Relaxed crystal structures

Hg3O2(BF4)I2 (P21/c), relaxed in r2SCAN+rVV10:
{"group": "P2_1/c", "cell": {"a": 7.406, "b": 12.423, "c": 12.28, "beta": 124.13}, "sites": [["Hg", "4e", 0.0361, 0.1711, -0.0028], ["Hg", "4e", 0.2284, 0.6816, 0.3125], ["Hg", "4e", 0.4447, 0.6929, 0.1098], ["B", "4e", 0.0941, 0.0956, 0.7122], ["O", "4e", 0.1985, 0.719, 0.1439], ["O", "4e", 0.2721, 0.6632, 0.4864], ["I", "4e", 0.3182, 0.1421, 0.485], ["I", "4e", 0.3457, 0.0378, 0.1691], ["F", "4e", 0.1324, 0.6112, 0.8585], ["F", "4e", 0.1439, 0.0166, 0.6536], ["F", "4e", 0.1899, 0.1947, 0.7107], ["F", "4e", 0.1731, 0.0686, 0.8419]]}

Hg2Ru2O7 (Fd-3m), relaxed in r2SCAN+rVV10:
{"group": "Fd-3m", "origin": 2, "cell": {"a": 10.191}, "sites": [["Hg", "16d", 0.5, 0.5, 0.5], ["Ru", "16c", 0, 0, 0], ["O", "48f", 0.3172, 0.125, 0.125], ["O", "8b", 0.375, 0.375, 0.375]]}

Ba2HgIrO6 (Fm-3m), relaxed in r2SCAN+rVV10:
{"group": "Fm-3m", "cell": {"a": 8.386}, "sites": [["Ba", "8c", 0.25, 0.25, 0.25], ["Hg", "4b", 0.5, 0.5, 0.5], ["Ir", "4a", 0, 0, 0], ["O", "24e", 0.2294, 0, 0]]}

Ba2CaIrO6 (Fm-3m), relaxed in r2SCAN+rVV10:
{"group": "Fm-3m", "cell": {"a": 8.337}, "sites": [["Ba", "8c", 0.25, 0.25, 0.25], ["Ca", "4b", 0.5, 0.5, 0.5], ["Ir", "4a", 0, 0, 0], ["O", "24e", 0.2307, 0, 0]]}

BaHg3Sc2Ru2O12 (Pn-3), relaxed in r2SCAN+rVV10:
{"group": "Pn-3", "origin": 2, "cell": {"a": 7.884}, "sites": [["Ba", "2a", 0.25, 0.25, 0.25], ["Hg", "6d", 0.25, 0.75, 0.75], ["Sc", "4b", 0, 0, 0], ["Ru", "4c", 0.5, 0.5, 0.5], ["O", "24h", 0.26, 0.4524, 0.5404]]}

BaHg3Sc2Os2O12 (Pn-3), relaxed in r2SCAN+rVV10:
{"group": "Pn-3", "origin": 2, "cell": {"a": 7.911}, "sites": [["Ba", "2a", 0.25, 0.25, 0.25], ["Hg", "6d", 0.25, 0.75, 0.75], ["Sc", "4b", 0, 0, 0], ["Os", "4c", 0.5, 0.5, 0.5], ["O", "24h", 0.2599, 0.4541, 0.5393]]}

Ba2Hg6ScCr3Os4O24 (R-3), relaxed in r2SCAN+rVV10:
{"group": "R-3", "cell": {"a": 11.005, "c": 13.512}, "sites": [["Ba", "6c", 0, 0, 0.2519], ["Hg", "18f", 0.6693, 0.8349, 0.5826], ["Sc", "3a", 0, 0, 0], ["Cr", "9e", 0.5, 0, 0], ["Os", "3b", 0, 0, 0.5], ["Os", "9d", 0.5, 0, 0.5], ["O", "18f", 0.8351, 0.881, 0.4166], ["O", "18f", 0.9704, 0.7351, 0.2768], ["O", "18f", 0.0254, 0.2595, 0.2223], ["O", "18f", 0.1704, 0.1276, 0.0887]]}

LiHg6Os7O24 (P-1), relaxed in r2SCAN+rVV10:
{"group": "P-1", "cell": {"a": 7.627, "b": 7.661, "c": 7.721, "alpha": 89.2, "beta": 88.77, "gamma": 89.11}, "sites": [["Li", "1a", 0, 0, 0], ["Hg", "2i", 0.2301, 0.2342, 0.7665], ["Hg", "2i", 0.2367, 0.7622, 0.7588], ["Hg", "2i", 0.2384, 0.77, 0.2296], ["Os", "1b", 0, 0, 0.5], ["Os", "1c", 0, 0.5, 0], ["Os", "1d", 0.5, 0, 0], ["Os", "1e", 0.5, 0.5, 0], ["Os", "1f", 0.5, 0, 0.5], ["Os", "1g", 0, 0.5, 0.5], ["Os", "1h", 0.5, 0.5, 0.5], ["O", "2i", 0.0104, 0.9516, 0.2568], ["O", "2i", 0.0346, 0.7478, 0.5341], ["O", "2i", 0.037, 0.5311, 0.2498], ["O", "2i", 0.0504, 0.7426, 0.9672], ["O", "2i", 0.2503, 0.0369, 0.5098], ["O", "2i", 0.2514, 0.4518, 0.5476], ["O", "2i", 0.2523, 0.4567, 0.9688], ["O", "2i", 0.2629, 0.036, 0.9885], ["O", "2i", 0.447, 0.7486, 0.5544], ["O", "2i", 0.4536, 0.5533, 0.2524], ["O", "2i", 0.4652, 0.7494, 0.9575], ["O", "2i", 0.4871, 0.9442, 0.2538]]}

BaHg3Fe2Os2O12 (Pn-3), relaxed in r2SCAN+rVV10:
{"group": "Pn-3", "origin": 2, "cell": {"a": 7.795}, "sites": [["Ba", "2a", 0.25, 0.25, 0.25], ["Hg", "6d", 0.25, 0.75, 0.75], ["Fe", "4b", 0, 0, 0], ["Os", "4c", 0.5, 0.5, 0.5], ["O", "24h", 0.2551, 0.4573, 0.5387]]}

Ba2Hg6Sc3CrRu4O24 (R-3), relaxed in r2SCAN+rVV10:
{"group": "R-3", "cell": {"a": 11.103, "c": 13.554}, "sites": [["Ba", "6c", 0, 0, 0.2478], ["Hg", "18f", 0.6643, 0.8326, 0.5844], ["Cr", "3a", 0, 0, 0], ["Sc", "9e", 0.5, 0, 0], ["Ru", "3b", 0, 0, 0.5], ["Ru", "9d", 0.5, 0, 0.5], ["O", "18f", 0.8428, 0.8761, 0.4172], ["O", "18f", 0.9656, 0.7375, 0.2751], ["O", "18f", 0.0223, 0.2592, 0.2176], ["O", "18f", 0.1668, 0.1243, 0.0851]]}

Ba2Hg6Sc3CrOs4O24 (R-3), relaxed in r2SCAN+rVV10:
{"group": "R-3", "cell": {"a": 11.142, "c": 13.612}, "sites": [["Ba", "6c", 0, 0, 0.2479], ["Hg", "18f", 0.6643, 0.8322, 0.5843], ["Cr", "3a", 0, 0, 0], ["Sc", "9e", 0.5, 0, 0], ["Os", "3b", 0, 0, 0.5], ["Os", "9d", 0.5, 0, 0.5], ["O", "18f", 0.8425, 0.8766, 0.4174], ["O", "18f", 0.9666, 0.738, 0.2741], ["O", "18f", 0.0215, 0.2592, 0.2187], ["O", "18f", 0.1679, 0.1243, 0.0852]]}

Hg2Ru2O7 (Fd-3m), relaxed in HSE06+D3:
{"group": "Fd-3m", "origin": 2, "cell": {"a": 10.132}, "sites": [["Hg", "16d", 0.5, 0.5, 0.5], ["Ru", "16c", 0, 0, 0], ["O", "48f", 0.3164, 0.125, 0.125], ["O", "8b", 0.375, 0.375, 0.375]]}
